Relaxed structures: amorphous Ge15Te61S24

A learned potential made each cell by melting and quenching, and DFT then relaxed it at 0 K.

A cell of the glass, with its volume free (15 Ge, 24 S and 61 Te atoms), relaxed in r2SCAN+rVV10:
100
Lattice="14.8602 0 0 0 14.8602 0 0 0 14.8602" pbc="T T T"
Te 6.951 5.213 0.636
Te 11.515 6.846 0.618
Te 0.742 8.538 0.891
Te 1.533 12.712 1.39
Te 8.955 12.111 1.474
Te 10.263 3.588 1.639
Te 3.195 4.545 1.824
Te 6.516 13.437 1.764
Te 3.382 0.036 1.942
Te 4.638 6.916 1.925
Te 8.626 1.276 1.982
Te 14.114 6.494 2.049
Te 6.93 9.381 2.275
Te 10.542 14.172 2.483
Te 13.966 2.052 2.657
Te 5.051 2.734 2.804
Te 10.379 8.067 2.818
Te 5.002 11.202 2.777
Te 8.412 4.956 3.154
Te 11.649 10.567 3.236
Te 14.38 14.39 3.616
Te 14.343 10.28 3.875
Te 3.247 8.276 4.127
Ge 2.063 0.016 4.239
Te 1.359 6.3 4.522
Te 12.167 5.577 4.586
Te 14.168 3.715 4.948
Te 7.935 8.894 4.933
Te 10.442 1.627 5.229
Te 5.492 4.943 5.198
Te 6.315 0.652 5.278
Te 9.124 12.953 5.386
Te 2.205 2.205 5.554
Te 2.935 12.923 5.725
Te 9.925 4.322 5.819
Te 14.104 8.996 6.414
Te 7.238 11.102 6.401
Te 6.837 2.969 6.635
Te 11.332 9.715 6.676
Te 11.336 12.738 7.034
Ge 4.542 14.544 7.018
Te 14.335 1.265 7.134
Te 2.656 5.434 7.101
Te 4.279 9.884 7.061
Te 6.633 6.457 7.351
Te 11.475 0.919 7.688
Te 14.476 12.044 7.888
S 11.972 5.843 8.281
Te 3.646 1.75 8.403
Te 2.16 8.615 8.38
S 5.901 13.286 8.379
Te 0.711 4.879 8.982
Ge 4.701 11.51 9.055
Te 0.103 14.482 9.204
Te 13.841 7.056 9.296
Te 4.819 5.917 9.387
Te 11.434 9.532 9.5
Ge 1.311 10.838 9.454
S 8.992 4.219 9.616
S 5.672 1.858 9.82
Ge 10.461 5.906 9.942
Te 9.087 8.103 9.895
S 8.781 0.703 10.205
S 2.907 12.261 10.157
S 9.003 12.201 10.286
S 5.946 10.199 10.4
S 12.061 2.631 10.72
Ge 9.805 2.541 10.888
S 12.17 13.352 11.119
S 0.19 10.043 11.265
Te 6.769 5.879 11.543
Ge 7.29 11.547 11.546
S 0.332 2.162 11.603
Ge 4.992 1.849 11.907
S 11.522 6.074 11.923
Te 2.958 8.026 12.033
Ge 10.301 12.625 12.055
S 6.153 13.407 12.05
Ge 7.796 0.055 12.162
S 3.471 0.286 12.422
S 0.637 13.548 12.375
S 3.756 3.649 12.493
Ge 11.698 3.931 12.513
Ge 2.223 2.067 12.838
Ge 0.736 11.366 12.997
Ge 13.366 13.537 13.009
S 9.697 3.092 13.054
S 6.808 1.754 13.232
Te 5.415 7.649 13.245
S 7.969 10.355 13.288
Te 10.501 10.363 13.345
S 9.426 14.154 13.457
Ge 14.247 2.075 13.628
Te 1.186 6.717 13.631
Te 8.699 6.696 13.995
S 13.194 3.977 14.147
S 12.765 0.509 14.166
Te 2.853 10.942 14.447
Te 13.37 11.315 14.442
S 1.245 2.074 14.848

A cell of the glass, with its volume free (15 Ge, 24 S and 61 Te atoms), relaxed in r2SCAN+rVV10:
100
Lattice="14.8808 0 0 0 14.8808 0 0 0 14.8808" pbc="T T T"
Te 4.497 9.831 0.116
Te 13.174 10.267 0.231
Te 5.097 2.871 0.286
S 9.259 6.536 0.343
Te 1.07 7.335 0.384
Te 13.479 13.632 0.537
Ge 9.065 8.685 1.045
Te 2.142 12.36 1.115
Te 0.733 4.64 1.252
S 7.421 12.27 1.314
Te 10.763 13.152 1.262
S 11.849 4.188 1.416
Te 3.847 6.324 1.561
Te 1.255 1.459 1.862
Ge 9.961 5.23 2.024
S 10.746 9.67 1.967
S 8.529 3.539 2.23
S 7.263 8.661 2.385
Te 9.947 0.558 2.541
Ge 13.512 4.822 2.775
Te 6.57 4.825 2.875
Ge 7.277 10.802 3.024
Ge 2.084 14.149 3.008
Te 13.07 13.004 3.343
S 4.221 14.628 3.436
Te 13.295 7.262 3.702
Te 1.166 7.437 3.87
S 5.196 10.882 3.902
S 10.165 6.249 4.01
Ge 0.998 2.65 4.149
Te 0.98 10.469 4.154
S 13.732 3.261 4.413
S 2.476 4.31 4.533
Te 9.412 11.07 4.53
Ge 5.01 12.961 4.681
Ge 8.098 5.74 4.797
Te 11.244 0.043 5.03
Te 0.58 13.242 4.997
S 6.917 13.992 5.047
S 1.66 1.337 5.862
S 5.305 2.262 5.864
Ge 3.209 2.921 6.132
Te 7.272 7.745 6.186
Ge 7.996 12.418 6.213
S 8.393 4.04 6.339
Te 12.485 10.4 6.267
S 3.639 12.873 6.47
Te 5.029 6.213 6.672
Te 1.502 7.307 6.703
Te 2.208 10.028 6.684
Te 9.216 0.907 6.892
Ge 6.275 3.914 7.055
Te 13.733 5.394 7.242
S 6.719 10.966 7.346
Te 11.759 3.326 7.506
Te 10.778 8.567 7.54
S 8.934 13.563 7.895
S 2.923 3.975 8.093
Ge 5.082 12.253 8.124
Te 13.864 11.848 8.169
Te 12.126 14.062 8.259
S 3.69 0.517 8.853
Te 13.965 1.171 8.97
Te 12.782 7.269 8.963
Te 6.002 14.53 8.993
Te 8.935 5.871 9.088
S 6.339 3.167 9.213
Ge 4.156 2.629 9.429
Te 3.826 10.541 9.641
Te 10.693 3.835 10.027
Te 4.706 6.621 10.379
Te 9.622 11.172 10.443
Te 6.259 8.872 10.462
Te 0.628 14.343 10.57
Te 9.223 0.695 10.838
Te 0.672 3.574 10.756
Te 0.608 6.74 11.002
Te 0.374 9.643 11.088
Te 12.2 10.175 11.233
Te 8.539 7.118 11.494
Te 3.322 3.15 11.805
Te 3.458 12.432 12.058
Te 13.335 13.718 12.209
Te 6.274 12.557 12.332
Te 9.433 13.163 12.319
Te 11.451 7.718 12.383
Te 12.125 1.5 12.596
Te 3.006 6.934 12.56
Te 6.332 3.75 12.847
Ge 8.546 2.194 12.991
S 10.201 3.596 13.19
Te 14.33 3.013 13.252
Te 0.825 10.254 13.778
S 8.44 9.61 13.918
Te 2.675 14.368 14.087
Te 5.693 0.239 14.422
Ge 6.746 10.998 14.447
Te 5.459 7.29 14.471
S 8.221 0.678 14.592
Te 12.958 7.51 14.866

A cell of the glass, with its volume free (15 Ge, 24 S and 61 Te atoms), relaxed in r2SCAN+rVV10:
100
Lattice="14.9682 0 0 0 14.9682 0 0 0 14.9682" pbc="T T T"
Te 13.394 5.555 0.057
Te 13.891 9.958 0.078
Te 9.795 11.326 0.066
Te 5.922 5.047 0.332
Te 0.105 3.247 0.479
Te 2.966 4.192 0.545
Te 11.844 0.113 0.615
Te 1.651 8.812 0.561
Te 4.771 8.934 0.612
S 7.903 14.791 0.623
Te 11.656 8.195 0.87
Te 9.382 6.29 1.694
Ge 0.489 13.275 1.77
S 5.767 12.16 1.9
Te 13.453 11.674 2.189
S 2.42 12.264 2.235
Ge 7.696 13.251 2.229
S 9.555 12.048 2.431
Te 7.384 3.703 2.451
Te 13.498 6.493 2.702
Te 8.105 8.405 2.863
S 0.163 0.121 3.065
Te 5.538 7.326 3.076
Te 5.478 1.808 3.206
Te 3.117 3.225 3.244
Te 12.211 2.763 3.335
Te 2.463 6.19 3.529
Te 14.64 4.07 3.815
Te 1.209 8.778 3.974
S 7.639 14.432 4.153
Te 10.814 4.96 4.31
Ge 2.509 12.288 4.467
Te 11.889 9.583 4.612
Ge 14.552 14.206 5.047
Te 3.472 9.965 5.084
S 6.481 11.107 5.145
Te 11.985 13.938 5.206
Te 8.632 3.767 5.389
S 0.502 12.214 5.473
Ge 6.235 13.272 5.524
Te 3.82 14.26 5.464
Te 5.998 6.069 5.763
Te 13.878 7.597 5.852
Te 8.882 11.046 6.138
S 0.509 0.916 6.246
Te 3.338 6.201 6.437
Te 3.006 3.381 6.62
Te 12.082 11.511 6.608
Te 5.616 2.483 6.764
Te 8.588 8.388 6.862
Te 8.425 0.752 7.013
Ge 11.334 7.763 6.958
S 6.882 13.835 7.598
Te 14.834 5.551 7.701
Ge 0.621 0.215 8.364
Te 3.502 11.821 8.547
S 11.754 9.248 8.648
Te 11.065 5.351 8.763
S 14.825 13.114 8.77
S 2.748 0.667 8.908
Te 8.308 5.421 9.291
Te 0.772 7.694 9.279
S 11.199 13.847 9.359
S 14.067 1.326 9.597
Te 8.554 1.716 9.621
Te 4.215 6.479 9.586
Te 5.795 2.616 9.697
Te 8.18 11.755 9.903
Te 2.982 4.094 9.986
Te 8.114 8.109 9.974
Ge 13.303 8.319 10.002
Ge 13.308 14.231 9.997
Ge 3.294 13.829 10.154
Te 4.297 10.194 10.711
Te 12.104 6.272 11.133
S 5.288 14.193 11.07
Ge 6.015 12.089 11.389
S 13.533 9.945 11.542
Te 1.017 10.176 11.519
Ge 10.988 13.178 11.504
S 1.672 13.89 11.714
Te 10.031 10.774 11.759
S 13.11 13.634 12.142
S 9.405 14.463 12.447
Te 6.314 4.376 12.481
Te 3.292 3.051 12.617
Te 0.496 2.674 12.724
Te 8.284 2.538 12.842
Te 7.895 7.93 12.845
Te 1.471 7.844 12.935
Te 5.09 7.884 13.032
Te 12.079 1.907 13.53
S 6.792 11.93 13.471
Ge 2.534 13.716 13.77
Te 10.466 4.072 14.034
S 3.308 11.663 14.118
S 4.345 14.821 14.518
Ge 9.727 13.894 14.585
S 0.597 14.278 14.741
Ge 5.168 12.736 14.767

A cell of the glass, with its volume free (15 Ge, 24 S and 61 Te atoms), relaxed in r2SCAN+rVV10:
100
Lattice="15.002 0 0 0 15.002 0 0 0 15.002" pbc="T T T"
Te 12.553 5.162 0.206
S 10.93 0.881 0.669
S 4.434 1.932 0.795
Te 1.828 6.019 0.83
S 12.668 9.841 0.896
Ge 11.736 11.879 0.859
Te 9.13 11.72 0.956
Te 1.374 11.86 1.153
Te 2.259 14.463 1.213
Te 5.981 6.188 1.528
Te 2.105 8.684 1.482
Te 14.357 2.6 1.891
S 9.267 7.778 1.93
S 7.575 2.57 1.996
S 12.688 13.105 2.474
Ge 5.708 1.538 2.617
Te 5.157 9.453 2.627
Ge 11.204 14.801 2.562
S 10.254 4.358 2.689
Ge 9.26 9.869 2.827
Te 3.875 5.15 2.954
Ge 12.827 9.39 3.114
S 5.92 14.389 3.131
Te 0.917 0.668 3.26
Te 12.979 6.795 3.328
Ge 10.424 6.5 3.354
Te 3.615 11.792 3.696
Ge 8.417 3.617 3.76
S 9.43 14.125 3.803
S 11.905 1.35 4.028
S 11.005 10.09 4.245
Te 0.01 10.076 4.341
S 4.584 2.223 4.412
Te 7.198 10.36 4.387
Te 3.529 7.674 4.646
Te 7.092 5.604 4.813
Ge 4.78 0.033 4.971
Ge 10.096 0.735 5.199
Te 1.141 6.057 5.225
S 2.931 13.899 5.308
S 8.652 2.393 5.604
Te 13.566 13.459 5.675
Te 9.534 6.485 5.802
Te 2.94 10.22 5.899
Te 14.858 2.622 6.131
Te 12.361 3.773 6.256
S 6.092 0.068 6.769
Te 9.587 11.296 6.837
Te 13.745 10.438 6.855
Ge 11.39 13.213 7.152
S 10.406 0.216 7.354
Te 7.307 8.492 7.405
Te 5.586 12.735 7.354
Te 14.641 0.225 7.504
Te 12.983 7.866 7.682
Te 0.328 6.397 7.838
Te 4.301 5.632 8.054
Te 3.467 0.914 8.788
Te 7.761 4.496 8.827
Te 3.144 8.026 8.762
Te 7.902 12.345 8.789
Te 12.173 4.391 8.935
Te 5.414 9.787 8.996
Te 8.675 7.069 9.433
Te 12.482 12.461 9.429
Te 1.254 12.7 9.63
Te 9.923 3.082 9.804
Te 10.474 10.6 10.009
Te 0.488 10.092 10.183
S 7.031 0.715 10.331
Te 1.241 1.553 10.286
Te 4.525 4.392 10.53
Ge 4.904 0.132 10.813
Te 1.879 4.225 11.148
S 4.55 12.943 11.141
Te 14.316 6.81 11.511
Te 7.004 8.602 11.53
Te 11.53 7.256 12.01
Ge 8.101 14.963 12.144
S 10.276 0.266 12.171
Te 0.835 13.884 12.175
Te 2.159 9.915 12.401
S 7.937 12.736 12.362
S 4.095 1.305 12.546
Te 11.478 9.952 12.533
Te 13.635 1.72 12.789
Ge 5.803 12.401 12.917
Te 11.745 3.875 12.998
Te 7.699 4.875 13.456
Te 8.695 7.465 13.453
Te 0.099 11.468 13.522
Te 5.515 9.956 13.618
Te 5.092 5.627 13.946
S 12.225 12.882 13.941
S 7.507 1.134 13.978
Ge 5.363 0.627 14.237
Te 14.522 7.11 14.262
Ge 10.226 14.143 14.285
Te 0.558 2.722 14.43
S 5.162 13.471 14.791

A cell of the glass, with its volume free (15 Ge, 24 S and 61 Te atoms), relaxed in r2SCAN+rVV10:
100
Lattice="14.813 0 0 0 14.813 0 0 0 14.813" pbc="T T T"
Te 9.91 3.424 0.252
Te 14.768 14.256 0.39
S 7.32 0.113 0.483
Te 9.821 7.377 0.618
S 3.47 11.733 0.621
Te 12.704 10.552 0.687
Te 5.233 2.2 1.15
Te 12.94 6.507 1.244
Te 0.876 6.125 1.259
Te 10 10.026 1.513
S 4.315 8.162 1.598
Te 13.975 2.323 1.727
S 0.894 9.445 1.68
S 6.819 11.367 1.784
S 3.612 4.035 1.876
Ge 3.073 9.973 1.915
Ge 7.662 13.432 2.009
Te 7.232 5.015 2.44
S 9.805 13.093 2.489
Te 0.58 13.463 2.964
Te 2.856 0.137 3.581
Te 9.964 1.631 3.566
Ge 4.935 4.71 3.564
Te 12.129 5.051 3.581
Te 12.562 0.262 3.753
Ge 0.93 9.502 3.923
S 6.843 8.633 3.95
S 3 10.373 4.115
Ge 8.297 6.813 4.184
Te 1.291 3.598 4.345
Te 6.831 14.528 4.32
S 3.904 6.407 4.613
Te 11.109 7.596 4.714
Ge 9.611 13.951 4.699
S 0.658 7.495 4.819
S 13.987 10.54 4.781
S 4.948 2.904 4.972
Ge 5.693 7.493 5.434
Ge 13.546 8.422 5.594
Te 9.742 3.22 5.775
Te 5.851 12.413 5.855
Te 13.973 4.189 6.133
S 7.255 6.099 6.135
Te 9.868 10.001 6.141
Te 2.047 14.275 6.124
Te 13.074 0.763 6.504
Te 3.053 3.201 6.493
S 4.953 8.911 7.022
Te 12.603 12.921 7.318
Te 2.048 10.9 7.392
Te 10.658 6.139 7.538
Te 8.749 1.092 7.61
Te 4.593 14.185 7.784
S 13.7 8.236 7.869
Te 6.732 2.928 7.965
Te 7.936 11.975 7.998
S 2.168 6.823 8.121
Ge 9.851 8.539 8.245
Ge 0.998 8.74 8.38
Te 0.451 3.61 8.592
Ge 4.237 7.517 8.599
Te 0.168 12.471 8.689
S 5.4 5.666 9.049
S 7.832 8.54 9.328
Te 13.991 1.305 9.481
Te 7.019 14.209 9.488
Te 9.547 5.036 9.851
Ge 7.388 6.435 9.922
Te 11.446 9.85 9.959
Te 3.156 1.134 10.123
S 6.668 2.539 10.307
S 4.328 8.745 10.46
Te 11.632 2.383 10.555
S 0.652 9.144 10.59
Te 9.338 11.524 10.632
Te 10.728 14.256 10.591
Te 4.051 11.984 11.336
Te 14.017 5.993 11.376
Ge 2.418 8.105 11.447
Te 2.045 13.841 11.688
Te 2.051 5.548 11.768
Te 13.179 12.951 12.12
Te 4.712 2.057 12.277
Te 7.415 6.211 12.549
Te 8.692 2.779 12.595
Te 13.343 3.597 12.729
Te 10.641 8.074 12.83
Te 6.049 13.124 12.829
Te 9.268 0.031 12.979
Te 4.809 5.737 13.347
Te 13.32 8.205 13.389
S 2.443 8.999 13.477
S 6.088 9.517 13.611
Te 0.381 11.807 13.772
Te 11.06 11.902 13.754
Ge 4.405 8.184 14.194
Te 3.376 0.791 14.481
Te 0.827 3.749 14.684
Ge 5.587 11.425 14.726
Te 11.852 1.419 14.806

A cell of the glass, with its volume free (15 Ge, 24 S and 61 Te atoms), relaxed in r2SCAN+rVV10:
100
Lattice="14.9295 0 0 0 14.9295 0 0 0 14.9295" pbc="T T T"
Te 8.765 7.445 0.133
Ge 4.971 11.548 0.212
Te 1.315 12.737 0.246
Te 9.907 4.938 0.33
Ge 0.876 0.384 0.454
S 6.29 1.43 0.56
Ge 3.468 5.293 0.605
S 5.112 6.796 0.94
S 6.809 12.679 0.872
Te 9.833 1.546 0.95
Ge 4.118 1.723 1.09
S 1.605 6.461 1.195
Te 13.105 11.168 1.425
Ge 6.154 14.561 1.879
S 3.796 3.676 2.142
Te 3.895 10.078 2.121
Te 13.215 4.167 2.189
Te 10.153 10.728 2.16
Te 11.636 0.011 2.359
Te 13.748 8.674 2.355
S 4.019 14.902 2.501
S 0.692 0.915 2.652
Ge 13.53 1.75 2.994
Te 7.424 4.774 3.193
Te 10.942 8.3 3.189
Te 7.863 9.165 3.282
Te 1.271 6.036 3.543
S 7.634 14.304 3.527
Te 2.656 11.978 3.656
Te 13.978 12.986 3.73
Te 9.338 3.037 4.124
Ge 7.63 1.168 4.876
S 5.55 1.968 4.943
Te 2.759 7.989 4.929
Te 2.006 2.839 5.186
Te 10.304 12.24 5.177
Te 6.812 6.402 5.332
Te 12.793 11.08 5.318
Te 13.267 2.156 5.577
Te 4.554 12.541 5.608
Te 13.21 6.033 5.671
Te 1.079 10.029 5.829
Te 7.789 10.386 5.8
Te 2.075 0.319 6.109
Te 14.186 14.649 6.355
Te 5.095 10.023 6.54
Te 4.513 5.345 6.593
S 8.046 0.017 6.771
Ge 5.67 3.06 6.902
Te 11.044 5.796 7.344
S 7.765 3.628 7.503
Te 1.657 3.537 7.936
Te 0.545 6.114 7.867
Te 10.871 8.577 7.858
Te 11.005 12.133 8.024
Te 14.364 9.139 8.068
Ge 8.536 1.661 8.212
S 4.746 1.571 8.317
S 10.748 1.577 8.3
Te 1.896 12.665 8.517
Te 8.292 8.762 8.731
Te 13.077 4.576 9.462
Ge 0.131 11.082 9.688
Te 9.376 13.542 9.757
Te 2.666 7.01 9.955
Te 4.534 9.845 10.127
Te 14.288 0.883 10.193
Ge 5.724 2.325 10.164
S 7.755 1.399 10.305
Te 13.081 12.742 10.315
S 5.527 4.532 10.43
Te 11.114 2.782 10.474
Te 1.804 14.489 10.556
Te 5.502 12.418 10.683
Te 0.351 3.415 10.955
Te 9.426 5.615 10.951
Te 8.981 8.351 11.53
Te 11.547 9.563 11.587
Te 8.049 12.027 11.634
S 0.846 10.466 11.705
Ge 1.401 8.286 11.789
S 4.757 1.727 12.078
S 5.843 7.133 12.178
S 14.563 7.025 12.425
Ge 4.98 3.931 12.528
Ge 4.647 9.004 12.603
Te 11.391 4.979 12.859
Te 13.426 12.744 13.175
Te 10.126 0.506 13.266
S 3.086 4.799 13.375
Te 3.474 12.799 13.421
S 2.726 8.514 13.632
Te 13.049 8.475 13.637
Te 10.69 12.81 13.713
S 6.721 4.183 13.908
Te 13.739 1.099 13.984
S 6.136 9.991 13.975
Ge 6.546 6.408 14.184
S 2.561 1.53 14.436
Te 14.226 3.8 14.499
